Relaxed structures from a DFT study of these cases:
- cleavage on the (01-12) plane of SiC (P63mc); 4H polytype
- the (01-12) surface of SiC (P63mc); 4H polytype, a cut that shares one atomic plane's atoms between the two sides, with C outermost on both sides

They can include metastable forms, forms that only their symmetry keeps from distorting, and reference structures, such as a clean host or a free molecule. Many lattices were held, and may come from another functional. Learned potentials proposed many of the starting structures, and made any amorphous part.

A slab (28 C and 28 Si atoms), relaxed in r2SCAN with the first 15 atoms held:
56
Lattice="3.0765 0 0 0 11.3959 0 0 0 29" pbc="T T F"
Si 0 1.959 12.433
Si 1.538 7.657 12.433
Si 0 10.299 12.825
C 0 6.691 12.926
C 0 3.628 13.315
C 1.538 9.326 13.315
C 0 0.578 13.711
Si 1.538 3.771 14.395
Si 1.538 0.714 14.788
Si 0 6.412 14.788
Si 1.538 9.053 15.18
C 1.538 5.445 15.281
C 1.538 2.382 15.67
C 0 8.08 15.67
C 1.538 10.728 16.066
C 1.538 6.541 6.661
C 1.538 5.159 6.844
Si 0 7.296 7.371
Si 0 4.613 7.727
Si 1.538 10.055 7.729
Si 0 1.398 8.109
C 0 9.071 8.107
C 1.538 0.392 8.499
C 0 6.137 8.849
C 0 3.111 8.922
Si 1.538 6.275 9.824
Si 1.538 3.233 10.049
Si 0 8.896 10.067
Si 1.538 0.156 10.424
C 1.538 7.977 10.606
C 0 10.58 10.918
C 1.538 4.85 11.022
C 1.538 1.825 11.319
Si 0 5 12.068
Si 0 2.522 16.763
Si 1.538 5.149 17.125
Si 0 10.859 17.169
Si 0 7.815 17.516
C 0 4.203 17.632
C 1.538 6.842 17.956
C 0 1.129 18.053
C 0 9.461 18.468
Si 1.538 1.324 19.142
Si 0 3.904 19.515
Si 1.538 9.573 19.565
Si 1.538 6.504 19.759
C 1.538 2.982 20.006
C 0 5.641 20.318
C 1.538 11.235 20.44
C 1.538 8.132 20.8
Si 0 0.308 21.368
Si 0 7.559 21.7
Si 1.538 2.77 22.018
C 0 1.799 22.223
Si 0 5.242 22.31
C 1.538 4.465 22.709

A slab (28 C and 28 Si atoms), relaxed in r2SCAN with the first 16 atoms held:
56
Lattice="3.0765 0 0 0 11.3959 0 0 0 29.1" pbc="T T F"
Si 1.538 3.771 12.53
Si 1.538 0.714 12.923
Si 0 6.412 12.923
Si 1.538 9.053 13.315
C 1.538 5.445 13.416
C 1.538 2.382 13.805
C 0 8.08 13.805
C 1.538 10.728 14.201
Si 0 2.525 14.885
Si 1.538 5.166 15.278
Si 0 10.864 15.278
Si 0 7.807 15.67
C 0 4.199 15.771
C 0 1.137 16.16
C 1.538 6.835 16.16
C 0 9.482 16.556
Si 0 1.989 6.469
C 1.538 1.125 6.814
C 0 5.273 7.024
C 0 3.75 7.183
Si 1.538 5.974 7.755
Si 1.538 3.309 8.275
Si 0 8.827 8.317
Si 1.538 0.255 8.458
C 1.538 7.827 8.491
C 0 10.594 8.93
C 1.538 4.877 9.29
C 1.538 1.845 9.518
Si 0 5.013 10.264
Si 1.538 7.64 10.544
Si 0 1.978 10.586
Si 0 10.323 10.892
C 0 6.719 11.064
C 1.538 9.337 11.37
C 0 3.619 11.5
C 0 0.566 11.83
Si 1.538 1.3 17.245
Si 1.538 9.62 17.619
Si 0 3.925 17.67
Si 1.538 6.526 18.025
C 1.538 2.944 18.156
C 0 5.602 18.536
C 1.538 11.289 18.506
C 1.538 8.218 18.87
Si 0 0.045 19.571
Si 0 8.356 19.911
Si 1.538 2.729 20.082
C 0 1.714 20.518
Si 0 5.261 20.48
C 1.538 4.373 20.85
C 0 9.998 20.811
C 0 7.006 21.285
Si 1.538 10.036 21.906
Si 0 0.926 22.181
Si 1.538 7.56 22.153
C 1.538 0.261 22.751

A slab (28 C and 28 Si atoms), relaxed in r2SCAN with the first 15 atoms held:
56
Lattice="3.0765 0 0 0 11.3959 0 0 0 29" pbc="T T F"
Si 3.076 1.959 12.433
Si 1.538 7.657 12.433
Si 3.076 10.299 12.825
C 3.076 6.691 12.926
C 3.076 3.628 13.315
C 1.538 9.326 13.315
C 3.076 0.578 13.711
Si 1.538 3.771 14.395
Si 1.538 0.714 14.788
Si 3.076 6.412 14.788
Si 1.538 9.053 15.18
C 1.538 5.445 15.281
C 1.538 2.382 15.67
C 3.076 8.08 15.67
C 1.538 10.728 16.066
C 1.538 6.553 6.636
C 1.538 5.181 6.847
Si 3.076 7.283 7.35
Si 3.076 4.6 7.726
Si 3.076 1.471 7.889
Si 1.538 10.084 7.994
C 3.076 9.092 8.058
C 1.538 0.422 8.494
C 3.076 6.147 8.837
C 3.076 3.118 8.914
Si 1.538 6.263 9.821
Si 1.538 3.226 10.026
Si 3.076 8.908 10.101
Si 1.538 0.161 10.417
C 1.538 7.974 10.595
C 3.076 10.588 10.929
C 1.538 4.846 11.017
C 1.538 1.829 11.312
Si 3.076 4.997 12.065
Si 3.076 2.527 16.761
Si 3.076 10.876 17.136
Si 1.538 5.165 17.162
Si 3.076 7.791 17.531
C 3.076 4.204 17.65
C 3.076 1.135 18.024
C 1.538 6.838 18.046
C 3.076 9.465 18.385
Si 1.538 1.306 19.116
Si 1.538 9.624 19.435
Si 3.076 3.889 19.528
Si 1.538 6.59 19.939
C 1.538 2.939 20.017
C 1.538 11.245 20.324
C 3.076 5.643 20.417
C 1.538 8.283 20.809
Si 3.076 0.021 21.395
Si 3.076 8.866 21.747
Si 1.538 2.529 22.016
Si 3.076 4.927 22.138
C 3.076 1.577 22.235
C 1.538 4.27 22.674

A slab (28 C and 28 Si atoms), relaxed in r2SCAN with the first 16 atoms held:
56
Lattice="3.0765 0 0 0 11.3959 0 0 0 29.1" pbc="T T F"
Si 1.538 3.771 12.53
Si 1.538 0.714 12.923
Si 3.076 6.412 12.923
Si 1.538 9.053 13.315
C 1.538 5.445 13.416
C 1.538 2.382 13.805
C 3.076 8.08 13.805
C 1.538 10.728 14.201
Si 3.076 2.525 14.885
Si 1.538 5.166 15.278
Si 3.076 10.864 15.278
Si 3.076 7.807 15.67
C 3.076 4.199 15.771
C 3.076 1.137 16.16
C 1.538 6.835 16.16
C 3.076 9.482 16.556
Si 3.076 10.574 6.583
C 1.538 0.042 6.684
C 3.076 5.322 7.116
C 3.076 3.952 7.301
Si 1.538 6.072 7.845
Si 3.076 8.849 8.145
Si 1.538 3.367 8.178
Si 1.538 0.15 8.54
C 1.538 7.853 8.583
C 3.076 10.562 9.095
C 1.538 4.894 9.307
C 1.538 1.864 9.361
Si 3.076 5.031 10.292
Si 3.076 1.982 10.504
Si 1.538 7.656 10.545
Si 3.076 10.302 10.951
C 3.076 6.732 11.079
C 1.538 9.329 11.427
C 3.076 3.604 11.482
C 3.076 0.592 11.809
Si 1.538 1.301 17.243
Si 1.538 9.621 17.617
Si 3.076 3.925 17.667
Si 1.538 6.526 18.021
C 1.538 2.945 18.157
C 3.076 5.602 18.536
C 1.538 11.289 18.507
C 1.538 8.218 18.87
Si 3.076 0.045 19.57
Si 3.076 8.357 19.907
Si 1.538 2.728 20.08
C 3.076 1.714 20.518
Si 3.076 5.263 20.475
C 1.538 4.374 20.848
C 3.076 9.997 20.811
C 3.076 7.004 21.285
Si 1.538 10.037 21.906
Si 1.538 7.56 22.148
Si 3.076 0.926 22.18
C 1.538 0.261 22.751

A slab (28 C and 28 Si atoms), relaxed in r2SCAN with the first 15 atoms held:
56
Lattice="3.0765 0 0 0 11.3959 0 0 0 29" pbc="T T F"
Si 1.538 3.771 12.923
Si 1.538 0.714 13.315
Si 3.076 6.412 13.315
Si 1.538 9.053 13.708
C 1.538 5.445 13.809
C 1.538 2.382 14.198
C 3.076 8.08 14.198
C 1.538 10.728 14.594
Si 3.076 2.525 15.278
Si 1.538 5.166 15.67
Si 3.076 10.864 15.67
Si 3.076 7.807 16.063
C 3.076 4.199 16.164
C 3.076 1.137 16.553
C 1.538 6.835 16.553
Si 1.538 9.557 6.448
Si 3.076 1.059 6.854
C 3.076 8.553 6.884
C 1.538 0.016 7.021
C 3.076 7.093 7.192
C 3.076 2.677 7.505
Si 1.538 6.519 8.085
Si 1.538 3.127 8.417
Si 3.076 8.837 8.81
Si 1.538 0.111 9.05
C 1.538 4.911 9.234
C 1.538 7.982 9.289
C 3.076 10.563 9.519
C 1.538 1.818 9.854
Si 3.076 5.024 10.422
Si 3.076 1.966 10.931
Si 1.538 7.635 11.055
Si 3.076 10.3 11.401
C 3.076 6.651 11.458
C 3.076 3.648 11.779
C 1.538 9.329 11.878
C 3.076 0.587 12.236
C 3.076 9.48 16.935
Si 1.538 1.292 17.649
Si 1.538 9.633 18.002
Si 3.076 3.922 18.051
Si 1.538 6.54 18.415
C 1.538 2.965 18.509
C 3.076 5.606 18.924
C 1.538 11.265 18.906
C 1.538 8.244 19.265
Si 3.076 0.105 19.975
Si 3.076 8.301 20.318
Si 1.538 2.686 20.487
C 3.076 1.748 20.701
Si 3.076 5.27 20.867
C 1.538 4.378 21.187
C 3.076 10.103 21.291
C 3.076 6.988 21.64
Si 1.538 9.597 22.118
Si 1.538 7.312 22.679

A slab (28 C and 28 Si atoms, net moment 4 μB), relaxed in r2SCAN with the first 16 atoms held:
56
Lattice="3.0765 0 0 0 11.3959 0 0 0 29.1" pbc="T T F"
Si 1.538 3.771 12.53
Si 1.538 0.714 12.923
Si 0 6.412 12.923
Si 1.538 9.053 13.315
C 1.538 5.445 13.416
C 1.538 2.382 13.805
C 0 8.08 13.805
C 1.538 10.728 14.201
Si 0 2.525 14.885
Si 1.538 5.166 15.278
Si 0 10.864 15.278
Si 0 7.807 15.67
C 0 4.199 15.771
C 0 1.137 16.16
C 1.538 6.835 16.16
C 0 9.482 16.556
Si 0 1.963 6.514
C 1.538 1.113 6.826
C 0 5.251 7.072
C 0 3.709 7.216
Si 1.538 6.019 7.823
Si 0 8.845 8.113
Si 1.538 3.301 8.31
Si 1.538 0.214 8.485
C 1.538 7.82 8.57
C 0 10.583 8.95
C 1.538 4.87 9.3
C 1.538 1.837 9.52
Si 0 5.028 10.289
Si 1.538 7.645 10.52
Si 0 1.967 10.593
Si 0 10.312 10.882
C 0 6.723 11.078
C 1.538 9.334 11.382
C 0 3.617 11.501
C 0 0.564 11.836
Si 1.538 1.287 17.238
Si 1.538 9.615 17.623
Si 0 3.921 17.656
Si 1.538 6.553 18.022
C 1.538 2.944 18.15
C 0 5.598 18.529
C 1.538 11.293 18.505
C 1.538 8.224 18.879
Si 0 0.021 19.573
Si 0 8.356 19.939
Si 1.538 2.674 20.043
C 0 1.712 20.53
Si 0 5.368 20.46
C 1.538 4.395 20.721
C 0 10.006 20.806
C 0 7.052 21.303
Si 1.538 9.978 21.915
Si 0 0.86 22.183
Si 1.538 7.558 22.314
C 1.538 0.231 22.754

A slab (28 C and 28 Si atoms, net moment 2 μB), relaxed in r2SCAN with the first 15 atoms held:
56
Lattice="3.0765 0 0 0 11.3959 0 0 0 29" pbc="T T F"
Si 3.076 1.959 12.433
Si 1.538 7.657 12.433
Si 3.076 10.299 12.825
C 3.076 6.691 12.926
C 3.076 3.628 13.315
C 1.538 9.326 13.315
C 3.076 0.578 13.711
Si 1.538 3.771 14.395
Si 1.538 0.714 14.788
Si 3.076 6.412 14.788
Si 1.538 9.053 15.18
C 1.538 5.445 15.281
C 1.538 2.382 15.67
C 3.076 8.08 15.67
C 1.538 10.728 16.066
C 1.538 6.556 6.659
C 1.538 5.183 6.832
Si 3.076 7.321 7.379
Si 3.076 4.622 7.719
Si 1.538 10.097 7.669
Si 3.076 1.383 8.07
C 3.076 9.09 8.121
C 1.538 0.394 8.552
C 3.076 6.138 8.843
C 3.076 3.108 8.891
Si 1.538 6.274 9.825
Si 1.538 3.228 10.028
Si 3.076 8.896 10.061
Si 1.538 0.15 10.444
C 1.538 7.976 10.602
C 3.076 10.576 10.93
C 1.538 4.842 11.013
C 1.538 1.832 11.317
Si 3.076 4.997 12.066
Si 3.076 2.527 16.759
Si 3.076 10.876 17.134
Si 1.538 5.166 17.16
Si 3.076 7.791 17.528
C 3.076 4.204 17.651
C 3.076 1.135 18.024
C 1.538 6.838 18.046
C 3.076 9.465 18.385
Si 1.538 1.306 19.114
Si 1.538 9.624 19.432
Si 3.076 3.889 19.527
Si 1.538 6.59 19.937
C 1.538 2.939 20.018
C 1.538 11.244 20.325
C 3.076 5.644 20.417
C 1.538 8.283 20.809
Si 3.076 0.022 21.395
Si 3.076 8.869 21.743
Si 1.538 2.53 22.013
Si 3.076 4.926 22.136
C 3.076 1.578 22.235
C 1.538 4.269 22.673

A slab (28 C and 28 Si atoms, net moment 2 μB), relaxed in r2SCAN with the first 16 atoms held:
56
Lattice="3.0765 0 0 0 11.3959 0 0 0 29.1" pbc="T T F"
Si 1.538 3.771 12.53
Si 1.538 0.714 12.923
Si 3.076 6.412 12.923
Si 1.538 9.053 13.315
C 1.538 5.445 13.416
C 1.538 2.382 13.805
C 3.076 8.08 13.805
C 1.538 10.728 14.201
Si 3.076 2.525 14.885
Si 1.538 5.166 15.278
Si 3.076 10.864 15.278
Si 3.076 7.807 15.67
C 3.076 4.199 15.771
C 3.076 1.137 16.16
C 1.538 6.835 16.16
C 3.076 9.482 16.556
Si 3.076 10.573 6.585
C 1.538 0.041 6.687
C 3.076 5.325 7.123
C 3.076 3.951 7.307
Si 1.538 6.07 7.844
Si 3.076 8.849 8.148
Si 1.538 3.369 8.176
Si 1.538 0.15 8.542
C 1.538 7.853 8.586
C 3.076 10.563 9.099
C 1.538 4.894 9.31
C 1.538 1.864 9.364
Si 3.076 5.031 10.291
Si 3.076 1.983 10.504
Si 1.538 7.656 10.544
Si 3.076 10.303 10.952
C 3.076 6.732 11.082
C 1.538 9.328 11.43
C 3.076 3.604 11.485
C 3.076 0.593 11.811
Si 1.538 1.287 17.238
Si 1.538 9.615 17.624
Si 3.076 3.921 17.657
Si 1.538 6.553 18.022
C 1.538 2.944 18.15
C 3.076 5.598 18.529
C 1.538 11.294 18.504
C 1.538 8.224 18.878
Si 3.076 0.022 19.574
Si 3.076 8.358 19.94
Si 1.538 2.675 20.045
C 3.076 1.712 20.529
Si 3.076 5.368 20.46
C 1.538 4.396 20.722
C 3.076 10.008 20.805
C 3.076 7.053 21.303
Si 1.538 9.978 21.915
Si 3.076 0.862 22.184
Si 1.538 7.559 22.315
C 1.538 0.233 22.752

A slab (28 C and 28 Si atoms, net moment 4 μB), relaxed in r2SCAN with the first 15 atoms held:
56
Lattice="3.0765 0 0 0 11.3959 0 0 0 29" pbc="T T F"
Si 1.538 3.771 12.923
Si 1.538 0.714 13.315
Si 3.076 6.412 13.315
Si 1.538 9.053 13.708
C 1.538 5.445 13.809
C 1.538 2.382 14.198
C 3.076 8.08 14.198
C 1.538 10.728 14.594
Si 3.076 2.525 15.278
Si 1.538 5.166 15.67
Si 3.076 10.864 15.67
Si 3.076 7.807 16.063
C 3.076 4.199 16.164
C 3.076 1.137 16.553
C 1.538 6.835 16.553
Si 1.538 9.554 6.375
Si 3.076 1.059 6.866
C 3.076 8.577 6.905
C 1.538 0.02 7.034
C 3.076 7.079 7.182
C 3.076 2.683 7.509
Si 1.538 6.514 8.094
Si 1.538 3.126 8.421
Si 3.076 8.859 8.8
Si 1.538 0.116 9.044
C 1.538 4.91 9.243
C 1.538 7.984 9.283
C 3.076 10.571 9.528
C 1.538 1.82 9.859
Si 3.076 5.023 10.426
Si 3.076 1.966 10.931
Si 1.538 7.635 11.052
Si 3.076 10.303 11.401
C 3.076 6.651 11.461
C 3.076 3.648 11.785
C 1.538 9.329 11.879
C 3.076 0.589 12.241
C 3.076 9.48 16.94
Si 1.538 1.276 17.64
Si 3.076 3.929 18.039
Si 1.538 9.622 18.012
Si 1.538 6.564 18.417
C 1.538 2.959 18.514
C 3.076 5.605 18.913
C 1.538 11.273 18.903
C 1.538 8.242 19.286
Si 3.076 0.028 19.989
Si 3.076 8.386 20.349
Si 1.538 2.69 20.432
C 3.076 1.735 20.7
Si 3.076 5.357 20.829
C 1.538 4.399 21.109
C 3.076 10.057 21.258
C 3.076 7.03 21.671
Si 1.538 9.875 22.34
Si 1.538 7.501 22.665

A slab (28 C and 28 Si atoms, net moment 2 μB), relaxed in r2SCAN with the first 15 atoms held:
56
Lattice="3.0765 0 0 0 11.3959 0 0 0 29" pbc="T T F"
Si 0 1.959 12.433
Si 1.538 7.657 12.433
Si 0 10.299 12.825
C 0 6.691 12.926
C 0 3.628 13.315
C 1.538 9.326 13.315
C 0 0.578 13.711
Si 1.538 3.771 14.395
Si 1.538 0.714 14.788
Si 0 6.412 14.788
Si 1.538 9.053 15.18
C 1.538 5.445 15.281
C 1.538 2.382 15.67
C 0 8.08 15.67
C 1.538 10.728 16.066
C 1.538 6.558 6.663
C 1.538 5.182 6.837
Si 0 7.319 7.376
Si 0 4.624 7.717
Si 1.538 10.096 7.672
Si 0 1.385 8.071
C 0 9.089 8.121
C 1.538 0.394 8.553
C 0 6.14 8.845
C 0 3.109 8.893
Si 1.538 6.274 9.825
Si 1.538 3.228 10.028
Si 0 8.895 10.06
Si 1.538 0.149 10.444
C 1.538 7.976 10.604
C 0 10.575 10.931
C 1.538 4.843 11.015
C 1.538 1.831 11.319
Si 0 4.997 12.065
Si 0 2.524 16.763
Si 1.538 5.148 17.124
Si 0 10.86 17.169
Si 0 7.815 17.516
C 0 4.204 17.633
C 1.538 6.842 17.954
C 0 1.13 18.053
C 0 9.461 18.467
Si 1.538 1.325 19.142
Si 0 3.906 19.517
Si 1.538 9.572 19.565
Si 1.538 6.505 19.756
C 1.538 2.983 20.007
C 0 5.644 20.316
C 1.538 11.234 20.44
C 1.538 8.13 20.8
Si 0 0.308 21.368
Si 0 7.546 21.692
Si 1.538 2.769 22.019
C 0 1.798 22.223
Si 0 5.242 22.32
C 1.538 4.464 22.713
